Relaxed structures from a DFT study of an O vacancy near the interface of amorphous Al2O3 on β-Ga2O3(-201)

They can include metastable forms and reference structures, such as a clean host or a free molecule. Learned potentials proposed many of the starting structures, and made any amorphous part.

A reaction's end (Al48Ga60HO161, charge +1), relaxed in r2SCAN:
270
Lattice="10.5862 0 0 0.3246 10.5813 0 0 0 25.3893" pbc="T T T"
Al 0.44 9.953 0.032
Ga 5.952 8.699 0.128
Ga 3.667 6.678 0.226
Ga 7.818 0.161 0.428
Ga 9.869 2.263 0.361
Ga 1.694 4.249 0.434
O 3.383 4.867 0.808
O 5.438 6.955 0.777
O 7.592 9.087 1.025
O 0.987 2.682 1.062
O 0.404 5.533 1.055
O 4.753 9.972 1.099
O 9.58 0.482 1.182
O 6.193 4.038 1.195
O 8.383 6.146 1.17
O 6.65 1.451 1.285
O 3.861 1.915 1.274
O 2.595 7.711 1.28
O 10.475 8.505 1.309
O 1.839 10.441 1.316
O 8.778 3.393 1.396
Ga 6.44 5.898 2.03
Ga 4.327 3.777 2.108
Ga 2.068 1.613 2.243
Ga 1.031 7.192 2.248
Ga 8.682 8.034 2.188
Ga 3.198 9.284 2.184
Ga 5.061 0.802 2.453
Ga 7.265 2.905 2.53
Ga 9.368 4.953 2.483
Ga 10.838 10.117 2.636
O 4.929 5.321 3.133
O 7.114 7.366 3.149
O 2.751 3.224 3.164
O 3.314 0.379 3.313
O 9.895 6.715 3.261
O 5.502 2.526 3.36
O 7.67 4.636 3.381
O 2.071 6.036 3.424
O 4.288 8.189 3.414
O 1.488 8.836 3.41
O 0.625 1.085 3.485
O 9.255 9.448 3.454
O 6.459 10.252 3.513
O 8.333 1.76 3.611
O 10.518 3.925 3.556
Ga 3.778 6.502 3.971
Ga 5.985 8.533 4.027
Ga 1.65 4.368 4.078
Ga 7.796 0.096 4.172
Ga 10.014 2.267 4.168
Ga 9.772 6.865 5.141
Ga 3.212 0.501 5.175
Ga 5.398 2.627 5.225
Ga 7.582 4.749 5.234
Ga 1.397 8.938 5.258
O 4.917 0.933 5.729
O 9.291 5.186 5.736
O 0.871 7.258 5.743
O 7.099 3.058 5.768
O 3.087 9.408 5.755
O 4.242 3.825 5.947
O 1.508 4.472 5.942
O 3.682 6.589 5.873
O 5.88 8.69 5.907
O 7.705 0.239 6.012
O 2.08 1.698 5.971
O 9.891 2.374 6.013
O 6.426 5.944 5.951
O 8.625 8.037 5.953
O 10.809 10.15 5.988
Ga 4.874 5.36 6.95
Ga 0.525 1.114 6.995
Ga 8.13 2.004 7.037
Ga 2.702 3.233 6.979
Ga 10.31 4.124 7.004
Ga 1.918 6.214 6.968
Ga 7.074 7.465 6.967
Ga 4.119 8.329 6.952
Ga 9.253 9.565 6.996
Ga 6.279 10.458 6.992
O 9.343 0.752 8.021
O 6.572 1.417 8.024
O 0.947 2.879 8.002
O 8.758 3.547 8.033
O 3.133 4.996 7.986
O 0.371 5.638 8.015
O 5.302 7.095 7.98
O 2.549 7.758 7.96
O 7.483 9.199 8.002
O 4.74 9.864 7.988
O 1.567 0.043 8.222
O 3.75 2.168 8.213
O 5.918 4.294 8.22
O 8.105 6.394 8.223
O 10.289 8.497 8.227
Ga 3.267 0.481 8.764
Ga 5.43 2.62 8.802
Ga 7.6 4.733 8.822
Ga 9.797 6.822 8.802
Ga 1.403 8.938 8.77
Ga 5.221 7.2 9.846
Ga 9.238 0.87 9.88
Ga 0.835 3.004 9.859
Ga 3.033 5.102 9.854
Ga 7.39 9.315 9.868
O 0.35 1.322 10.423
O 2.538 3.424 10.416
O 4.72 5.536 10.446
O 6.905 7.635 10.437
O 9.077 9.767 10.433
O 3.175 0.595 10.626
O 1.871 6.298 10.618
O 4.062 8.396 10.61
O 1.292 9.053 10.63
O 6.242 10.53 10.632
O 8.089 2.07 10.668
O 5.344 2.729 10.671
O 10.262 4.191 10.651
O 7.51 4.842 10.694
O 9.69 6.938 10.674
Ga 1.397 0.227 11.622
Ga 2.508 7.818 11.62
Ga 4.693 9.934 11.622
Ga 6.533 1.481 11.665
Ga 3.59 2.361 11.659
Ga 8.712 3.616 11.683
Ga 5.745 4.48 11.725
Ga 0.319 5.721 11.659
Ga 7.93 6.584 11.732
Ga 10.116 8.697 11.68
O 2.051 1.747 12.639
O 2.921 9.552 12.645
O 10.744 10.252 12.636
O 4.786 1.126 12.73
O 4.183 3.899 12.693
O 6.368 6.014 12.725
O 0.749 7.447 12.718
O 8.557 8.133 12.684
O 6.969 3.242 12.781
O 1.369 4.652 12.841
O 9.14 5.339 12.813
O 7.561 0.43 12.898
O 9.764 2.558 12.879
O 3.512 6.798 12.926
O 5.738 8.878 12.852
Ga 0.901 2.966 13.337
Ga 9.268 0.871 13.394
Ga 3.035 5.109 13.473
Ga 5.205 7.232 13.451
Ga 7.418 9.329 13.452
Al 2.841 9.648 14.408
Al 4.677 1.152 14.522
Al 0.655 7.491 14.508
Al 6.899 3.311 14.572
Al 9.152 5.373 14.632
O 4.479 10.083 14.933
O 1.365 0.185 15.12
O 6.289 1.72 15.104
O 0.221 5.855 15.093
O 2.23 8.128 15.104
O 9.205 0.987 15.244
O 0.873 2.893 15.181
O 8.558 3.732 15.196
O 10.079 8.612 15.182
O 5.711 4.464 15.271
O 2.935 5.036 15.29
O 5.36 7.315 15.306
O 7.306 9.472 15.314
O 3.571 2.258 15.381
O 8.021 6.542 15.37
Al 1.933 1.655 16.028
Al 6.404 6.013 15.976
Al 10.649 10.192 16.031
Al 9.883 2.643 16.084
Al 4.06 3.858 16.124
Al 5.555 8.953 16.174
Al 7.068 0.578 16.278
Al 8.585 8.15 16.341
Al 1.337 5.08 16.431
Al 2.386 8.171 16.905
O 5.515 0.01 17.082
O 0.182 1.337 17.096
O 10.422 4.092 17.163
O 9.278 9.649 17.151
O 6.801 8.076 17.34
O 3.965 8.897 17.257
O 2.492 4.022 17.396
O 1.525 6.691 17.35
O 1.172 9.369 17.384
H 8.78 10.471 17.463
O 2.621 0.941 17.559
O 6.728 5.391 17.592
O 9.374 7.059 17.643
O 4.935 3.651 17.738
Al 4.347 10.57 17.969
Al 1.073 0.335 18.25
Al 8.174 6.014 18.374
Al 6.542 3.864 18.711
Al 3.586 4.181 18.73
Al 0.322 7.431 18.674
Al 7.583 0.789 18.945
Al 10.137 4.116 18.896
O 8.379 4.308 18.997
Al 6.601 8.336 19.089
O 6.437 2.077 19.179
O 3.9 5.658 19.619
O 10.674 5.741 19.552
O 1.999 7.97 19.62
O 4.287 0.474 19.701
O 7.494 6.909 19.736
O 4.874 8.4 19.711
O 7.448 9.746 19.683
O 1.059 0.189 19.934
O 9.019 0.774 19.919
O 0.357 2.91 19.889
O 10.207 8.605 19.894
O 3.357 2.99 20.032
Al 3.497 7.273 20.107
Al 5.001 2.141 20.242
O 5.772 4.043 20.387
Al 4.348 9.74 20.824
Al 8.978 9.663 20.837
Al 10.447 1.309 20.885
Al 1.815 3.101 20.855
Al 1.126 9.133 20.851
Al 4.973 5.415 21.212
Al 0.27 5.846 21.299
Al 7.953 6.564 21.41
O 1.599 4.687 21.696
O 9.181 5.284 21.845
O 4.051 6.929 21.774
O 2.847 9.448 21.767
O 8.59 8.105 21.938
O 10.526 10.271 21.904
O 5.398 1.695 21.951
O 1.513 1.825 21.962
O 6.353 6.287 22.046
O 0.851 7.354 21.991
O 5.487 9.42 22.108
O 9.449 2.253 22.248
O 7.757 0.053 22.305
O 4.29 4.387 22.582
Al 6.111 0.185 22.741
Al 5.456 7.704 22.824
Al 8.853 3.775 22.908
Al 5.529 3.173 22.962
Al 2.653 4.784 23.136
Al 9.215 0.683 23.214
O 7.136 3.735 23.495
Al 3.069 9.434 23.56
Al 1.71 1.739 23.684
Al 0.961 7.385 23.726
Al 8.598 8.32 23.691
O 6.884 7.991 23.988
O 3.037 0.556 24.101
O 2.104 3.426 24.133
O 2.211 6.157 24.181
O 9.845 7.068 24.24
O 4.244 8.19 24.183
O 1.494 8.97 24.259
O 0.209 1.049 24.359
O 9.723 4.178 24.406
O 9.376 9.763 24.399
O 5.233 2.453 24.52
O 6.173 10.557 24.492
O 8.234 1.7 24.686
Al 4.45 0.953 25.2
Al 6.834 2.88 25.238
Al 9.576 5.684 25.302

A reaction's end (Al48Ga60HO161, charge +1), relaxed in r2SCAN:
270
Lattice="10.5862 0 0 0.3246 10.5813 0 0 0 25.3893" pbc="T T T"
Al 0.47 9.93 0.035
Ga 5.972 8.68 0.126
Ga 3.684 6.655 0.222
Ga 7.837 0.143 0.429
Ga 9.884 2.253 0.357
Ga 1.698 4.232 0.444
O 3.387 4.851 0.818
O 5.452 6.94 0.784
O 7.61 9.072 1.032
O 0.994 2.667 1.083
O 0.409 5.513 1.074
O 4.767 9.95 1.101
O 9.597 0.468 1.183
O 3.888 1.91 1.233
O 6.212 4.014 1.15
O 8.394 6.133 1.166
O 6.652 1.431 1.257
O 2.613 7.69 1.282
O 10.493 8.49 1.312
O 1.854 10.426 1.315
O 8.824 3.385 1.416
Ga 6.463 5.882 2.021
Ga 4.346 3.758 2.087
Ga 2.083 1.598 2.232
Ga 1.046 7.182 2.247
Ga 8.695 8.021 2.188
Ga 3.219 9.271 2.166
Ga 5.073 0.789 2.416
Ga 7.275 2.895 2.477
Ga 9.387 4.944 2.485
Ga 10.848 10.108 2.634
O 4.946 5.305 3.127
O 2.77 3.206 3.163
O 7.126 7.357 3.157
O 3.322 0.382 3.296
O 5.511 2.522 3.332
O 9.901 6.712 3.262
O 7.668 4.635 3.358
O 2.079 6.027 3.43
O 4.292 8.185 3.419
O 1.496 8.828 3.409
O 0.635 1.073 3.491
O 9.263 9.443 3.459
O 6.46 10.253 3.51
O 8.329 1.763 3.6
O 10.528 3.926 3.575
Ga 3.791 6.492 3.957
Ga 5.992 8.532 4.015
Ga 1.667 4.353 4.071
Ga 7.798 0.099 4.157
Ga 10.013 2.26 4.15
Ga 9.758 6.881 5.132
Ga 3.198 0.521 5.152
Ga 5.382 2.647 5.19
Ga 7.562 4.767 5.206
Ga 1.387 8.952 5.249
O 4.898 0.96 5.722
O 9.266 5.207 5.733
O 0.852 7.279 5.748
O 7.076 3.082 5.758
O 3.071 9.434 5.757
O 4.228 3.84 5.941
O 1.498 4.486 5.938
O 6.412 5.961 5.947
O 3.67 6.605 5.867
O 5.866 8.709 5.901
O 7.691 0.258 6
O 2.068 1.714 5.967
O 9.874 2.388 6
O 8.612 8.053 5.953
O 10.799 10.164 5.986
Ga 4.855 5.381 6.94
Ga 4.104 8.35 6.939
Ga 0.509 1.133 6.982
Ga 8.11 2.025 7.013
Ga 2.685 3.251 6.971
Ga 10.293 4.141 6.983
Ga 1.905 6.231 6.955
Ga 7.056 7.487 6.956
Ga 9.237 9.587 6.984
Ga 6.258 10.482 6.971
O 9.321 0.775 8.008
O 6.553 1.439 8.017
O 0.923 2.898 7.993
O 8.738 3.567 8.023
O 3.11 5.022 7.988
O 0.355 5.655 8.01
O 5.281 7.123 7.977
O 2.533 7.777 7.963
O 7.463 9.228 7.991
O 4.724 9.887 7.988
O 1.542 0.069 8.228
O 3.723 2.195 8.217
O 5.89 4.324 8.219
O 8.081 6.427 8.224
O 10.268 8.528 8.23
Ga 3.245 0.505 8.756
Ga 5.408 2.645 8.786
Ga 7.578 4.759 8.797
Ga 9.781 6.847 8.782
Ga 1.385 8.961 8.766
Ga 0.793 3.043 9.842
Ga 5.168 7.254 9.836
Ga 7.347 9.362 9.844
Ga 9.198 0.907 9.857
Ga 2.98 5.155 9.851
O 0.303 1.365 10.423
O 2.486 3.477 10.417
O 4.667 5.593 10.447
O 6.853 7.69 10.436
O 9.028 9.814 10.436
O 3.13 0.643 10.624
O 8.042 2.102 10.647
O 10.219 4.233 10.632
O 4.002 8.442 10.615
O 1.248 9.099 10.633
O 6.195 10.565 10.629
O 5.299 2.773 10.659
O 7.467 4.885 10.674
O 1.825 6.346 10.657
O 9.661 6.988 10.655
Ga 1.349 0.28 11.619
Ga 6.483 1.524 11.646
Ga 8.67 3.651 11.645
Ga 4.635 9.983 11.615
Ga 3.541 2.411 11.65
Ga 5.697 4.527 11.704
Ga 0.258 5.769 11.662
Ga 7.888 6.622 11.691
Ga 2.45 7.879 11.651
Ga 10.083 8.739 11.657
O 2.002 1.8 12.644
O 4.745 1.179 12.726
O 6.931 3.284 12.749
O 4.128 3.957 12.675
O 6.326 6.06 12.716
O 8.534 8.154 12.676
O 2.864 9.618 12.659
O 10.697 10.291 12.653
O 9.114 5.405 12.76
O 0.671 7.55 12.78
O 5.663 8.915 12.844
O 7.506 0.458 12.883
O 9.711 2.591 12.852
O 1.289 4.701 12.856
O 3.446 6.861 12.953
Ga 0.838 3.007 13.344
Ga 9.214 0.913 13.37
Ga 2.964 5.16 13.445
Ga 5.15 7.265 13.45
Ga 7.36 9.338 13.369
Al 2.754 9.757 14.422
Al 4.658 1.208 14.518
Al 6.899 3.359 14.534
Al 9.147 5.484 14.562
Al 0.528 7.679 14.585
O 4.418 10.151 14.935
O 1.265 0.282 15.145
O 6.301 1.749 15.068
O 8.563 3.866 15.084
O 10.757 6.007 15.11
O 9.034 1.06 15.226
O 0.783 2.948 15.188
O 5.68 4.501 15.222
O 2.118 8.273 15.159
O 7.26 9.421 15.239
O 2.89 5.075 15.261
O 7.994 6.636 15.3
O 5.314 7.345 15.312
O 3.538 2.319 15.361
O 9.935 8.788 15.427
Al 6.407 6.04 15.914
Al 1.88 1.733 15.995
Al 7.181 0.49 16.052
Al 9.765 2.814 16.133
Al 4.055 3.912 16.099
Al 5.494 9.003 16.166
Al 10.452 10.413 16.2
Al 8.431 8.149 16.349
Al 1.373 5.202 16.435
O 5.589 0.084 17.018
H 7.976 2.608 17.047
Al 2.284 8.352 16.964
O 0.077 1.448 17.129
O 10.493 4.213 17.17
O 1.48 6.813 17.342
O 6.753 8.082 17.332
O 3.908 9.039 17.255
O 8.659 10.442 17.284
O 2.639 4.188 17.42
O 6.916 5.287 17.423
O 2.585 1.049 17.543
O 0.993 9.52 17.45
O 5.085 3.546 17.678
O 9.303 7.191 17.69
Al 4.057 0.125 17.907
Al 6.932 3.511 18.136
Al 1.046 0.485 18.3
Al 8.223 5.955 18.388
Al 3.784 4.129 18.729
Al 0.325 7.42 18.712
Al 7.777 0.498 18.906
Al 10.23 4.104 18.911
O 8.47 4.259 18.983
O 6.656 1.921 19.066
Al 6.619 8.257 19.118
O 4.389 0.443 19.64
O 10.693 5.747 19.556
O 2.086 7.911 19.613
O 4.158 5.574 19.65
O 7.488 6.807 19.737
O 4.913 8.345 19.696
O 7.532 9.608 19.744
O 0.473 2.866 19.842
O 9.142 0.686 19.928
O 10.287 8.584 19.928
O 1.163 0.176 19.958
O 3.482 2.93 19.987
Al 3.594 7.186 20.117
Al 5.222 2.068 20.237
Al 1.941 3.06 20.824
Al 4.424 9.72 20.794
Al 10.534 1.267 20.933
O 5.828 3.721 20.902
Al 1.23 9.104 20.858
Al 9.064 9.583 20.915
Al 5.031 5.298 21.32
Al 0.327 5.814 21.313
Al 7.989 6.49 21.418
O 1.667 4.652 21.664
O 9.244 5.229 21.837
O 4.09 6.858 21.794
O 2.922 9.424 21.758
O 5.429 1.47 21.93
O 8.652 8.023 21.95
O 10.611 10.225 21.936
O 1.571 1.817 21.959
O 0.91 7.32 21.998
O 6.404 6.228 22.076
O 5.556 9.311 22.075
O 9.505 2.203 22.244
O 8.152 10.547 22.326
Al 6.166 0.064 22.747
Al 5.619 3.121 22.739
O 4.291 4.378 22.719
Al 5.484 7.638 22.831
Al 8.899 3.728 22.904
Al 9.263 0.644 23.237
Al 2.659 4.749 23.167
O 7.194 3.691 23.47
Al 3.105 9.405 23.558
Al 1.74 1.714 23.687
Al 0.987 7.362 23.737
Al 8.63 8.276 23.705
O 6.917 7.951 23.996
O 3.059 0.525 24.096
O 2.07 3.402 24.15
O 2.207 6.125 24.206
O 9.875 7.028 24.246
O 4.27 8.154 24.183
O 1.529 8.946 24.26
O 0.24 1.021 24.364
O 5.274 2.404 24.383
O 9.756 4.139 24.413
O 9.416 9.721 24.412
O 6.197 10.49 24.497
O 8.263 1.668 24.679
Al 4.492 0.964 25.145
Al 6.816 2.872 25.139
Al 9.591 5.647 25.307

A reaction's end (Al48Ga60HO161, charge +1), relaxed in r2SCAN:
270
Lattice="10.5862 0 0 0.3246 10.5813 0 0 0 25.3893" pbc="T T T"
Al 0.476 9.923 0.032
Ga 5.982 8.671 0.127
Ga 3.69 6.647 0.222
Ga 9.89 2.248 0.35
Ga 7.842 0.135 0.425
Ga 1.701 4.226 0.443
O 3.389 4.846 0.826
O 5.458 6.934 0.79
O 7.616 9.067 1.039
O 0.995 2.664 1.089
O 0.411 5.507 1.077
O 4.775 9.944 1.103
O 9.603 0.462 1.181
O 3.892 1.903 1.238
O 6.213 4.01 1.16
O 8.398 6.125 1.165
O 6.662 1.425 1.263
O 2.62 7.683 1.284
O 10.498 8.484 1.313
O 1.86 10.421 1.315
O 8.821 3.378 1.409
Ga 6.466 5.874 2.023
Ga 4.351 3.752 2.087
Ga 2.088 1.593 2.23
Ga 1.049 7.177 2.244
Ga 8.701 8.015 2.188
Ga 3.224 9.267 2.164
Ga 5.078 0.784 2.418
Ga 7.279 2.89 2.481
Ga 9.39 4.938 2.48
Ga 10.852 10.104 2.631
O 4.948 5.301 3.134
O 2.774 3.2 3.17
O 7.131 7.352 3.162
O 3.325 0.378 3.297
O 5.513 2.518 3.334
O 9.902 6.709 3.261
O 7.673 4.631 3.358
O 2.079 6.026 3.432
O 4.294 8.184 3.421
O 1.498 8.825 3.409
O 0.639 1.068 3.494
O 9.269 9.438 3.462
O 6.462 10.25 3.514
O 8.332 1.76 3.604
O 10.527 3.923 3.576
Ga 3.791 6.49 3.953
Ga 5.995 8.529 4.013
Ga 10.017 2.256 4.148
Ga 1.667 4.351 4.067
Ga 7.802 0.094 4.156
Ga 3.192 0.527 5.149
Ga 9.752 6.887 5.127
Ga 5.377 2.652 5.188
Ga 7.558 4.772 5.203
Ga 1.381 8.959 5.245
O 4.89 0.967 5.725
O 9.26 5.215 5.734
O 7.07 3.089 5.759
O 0.843 7.288 5.75
O 3.063 9.443 5.761
O 4.223 3.846 5.94
O 1.491 4.493 5.935
O 6.408 5.967 5.944
O 3.664 6.612 5.865
O 5.862 8.715 5.9
O 7.686 0.263 5.999
O 2.062 1.72 5.967
O 9.868 2.393 5.999
O 8.608 8.059 5.952
O 10.793 10.17 5.986
Ga 4.85 5.389 6.933
Ga 1.898 6.239 6.948
Ga 4.098 8.357 6.935
Ga 0.502 1.14 6.98
Ga 8.105 2.031 7.008
Ga 2.677 3.26 6.966
Ga 10.287 4.149 6.979
Ga 7.051 7.494 6.953
Ga 9.232 9.593 6.982
Ga 6.253 10.487 6.966
O 9.313 0.783 8.008
O 6.548 1.446 8.016
O 0.914 2.908 7.989
O 8.732 3.573 8.024
O 3.103 5.032 7.98
O 0.35 5.662 8.013
O 5.275 7.132 7.971
O 2.526 7.784 7.964
O 7.457 9.235 7.99
O 4.719 9.894 7.988
O 1.532 0.079 8.228
O 3.713 2.206 8.215
O 5.884 4.336 8.216
O 8.075 6.436 8.226
O 10.258 8.539 8.236
Ga 3.236 0.514 8.746
Ga 5.401 2.657 8.771
Ga 7.573 4.768 8.795
Ga 9.775 6.855 8.784
Ga 1.378 8.969 8.765
Ga 0.77 3.066 9.835
Ga 2.959 5.179 9.836
Ga 5.156 7.269 9.827
Ga 7.339 9.371 9.84
Ga 9.188 0.924 9.854
O 0.29 1.387 10.423
O 2.465 3.5 10.403
O 4.647 5.61 10.436
O 6.838 7.703 10.433
O 9.009 9.84 10.447
O 3.116 0.658 10.616
O 5.288 2.79 10.646
O 10.197 4.254 10.629
O 3.986 8.455 10.603
O 1.234 9.116 10.633
O 6.186 10.576 10.626
O 8.03 2.117 10.652
O 7.453 4.899 10.673
O 1.807 6.362 10.654
O 9.646 7.01 10.659
Ga 1.334 0.297 11.617
Ga 6.469 1.539 11.625
Ga 3.515 2.435 11.617
Ga 8.657 3.672 11.646
Ga 2.436 7.893 11.646
Ga 4.623 9.986 11.596
Ga 5.678 4.55 11.683
Ga 0.239 5.787 11.666
Ga 7.873 6.65 11.698
Ga 10.069 8.757 11.661
O 1.993 1.819 12.645
O 10.675 10.315 12.643
O 4.723 1.203 12.693
O 4.114 3.968 12.663
O 6.313 6.075 12.71
O 8.507 8.198 12.67
O 2.85 9.632 12.656
O 6.907 3.314 12.753
O 1.27 4.703 12.842
O 9.098 5.442 12.77
O 0.667 7.564 12.78
O 5.646 8.937 12.843
O 7.441 0.527 12.947
O 9.684 2.605 12.855
O 3.442 6.873 12.939
Ga 9.188 0.926 13.37
Ga 0.811 3.016 13.358
Ga 2.943 5.175 13.421
Ga 7.337 9.373 13.395
Ga 5.143 7.28 13.458
Al 4.502 1.238 14.436
Al 2.741 9.745 14.42
Al 6.89 3.547 14.503
Al 9.14 5.547 14.582
Al 0.552 7.674 14.59
O 4.391 10.192 14.928
O 1.254 0.272 15.137
O 6.147 1.894 15.127
O 8.548 3.922 15.081
O 10.765 6.014 15.113
O 9.011 1.02 15.236
O 0.72 2.924 15.189
O 5.645 4.614 15.216
O 2.845 5.096 15.235
O 2.146 8.26 15.166
O 3.476 2.362 15.341
O 8.003 6.705 15.328
O 5.31 7.413 15.307
O 7.246 9.508 15.25
O 9.974 8.778 15.41
Al 1.825 1.735 16.013
H 5.885 2.181 16.045
Al 6.417 6.151 15.987
Al 7.335 0.533 16.144
Al 4.011 3.972 16.081
Al 9.699 2.811 16.185
Al 5.526 9.065 16.159
Al 10.51 10.374 16.186
Al 1.369 5.221 16.442
Al 8.483 8.238 16.437
O 5.621 0.137 17.025
Al 2.325 8.348 16.978
O 0.097 1.419 17.122
O 10.534 4.21 17.174
O 1.495 6.821 17.344
O 6.742 8.065 17.327
O 3.941 9.07 17.254
O 8.741 10.195 17.28
O 2.683 4.244 17.423
O 6.915 5.262 17.421
O 2.597 1.065 17.543
O 1.041 9.513 17.45
O 5.094 3.455 17.587
O 9.317 7.165 17.717
Al 4.077 0.153 17.923
Al 7.044 3.358 18.01
Al 1.066 0.473 18.311
Al 8.225 5.909 18.388
Al 3.856 4.098 18.707
Al 0.34 7.392 18.721
Al 7.81 0.488 18.88
Al 10.264 4.083 18.91
O 8.507 4.213 18.95
O 6.672 1.895 19.13
Al 6.634 8.234 19.123
O 4.219 5.543 19.643
O 10.726 5.721 19.564
O 2.118 7.884 19.619
O 4.399 0.429 19.659
O 7.5 6.779 19.737
O 4.931 8.324 19.7
O 7.557 9.592 19.726
O 0.512 2.838 19.832
O 9.18 0.66 19.903
O 10.316 8.564 19.932
O 1.197 0.152 19.966
O 3.52 2.919 19.977
Al 3.625 7.15 20.111
Al 5.254 2.053 20.275
Al 1.977 3.046 20.816
Al 4.433 9.696 20.797
Al 10.561 1.25 20.929
Al 1.255 9.08 20.86
Al 9.084 9.569 20.903
O 5.846 3.695 20.96
Al 5.057 5.274 21.336
Al 0.348 5.793 21.318
Al 8.006 6.474 21.417
O 1.691 4.634 21.665
O 9.26 5.213 21.839
O 4.107 6.834 21.792
O 2.936 9.405 21.769
O 8.666 8.01 21.944
O 10.626 10.214 21.934
O 5.426 1.45 21.966
O 1.596 1.807 21.956
O 0.925 7.302 22.003
O 6.425 6.215 22.087
O 5.57 9.29 22.077
O 9.521 2.19 22.239
O 8.165 10.534 22.317
O 4.307 4.376 22.75
Al 6.18 0.043 22.751
Al 5.629 3.11 22.764
Al 5.497 7.62 22.833
Al 8.91 3.712 22.905
Al 9.276 0.63 23.229
Al 2.671 4.737 23.173
O 7.21 3.684 23.492
Al 3.116 9.392 23.564
Al 1.754 1.702 23.686
Al 0.995 7.35 23.74
Al 8.641 8.266 23.698
O 6.93 7.942 24
O 3.07 0.513 24.102
O 2.078 3.389 24.155
O 2.211 6.112 24.215
O 9.883 7.017 24.246
O 4.28 8.139 24.186
O 1.538 8.934 24.265
O 0.253 1.011 24.362
O 5.287 2.398 24.406
O 9.773 4.125 24.415
O 9.426 9.71 24.41
O 6.213 10.478 24.503
O 8.274 1.655 24.677
Al 4.503 0.955 25.149
Al 6.832 2.866 25.153
Al 9.595 5.636 25.305
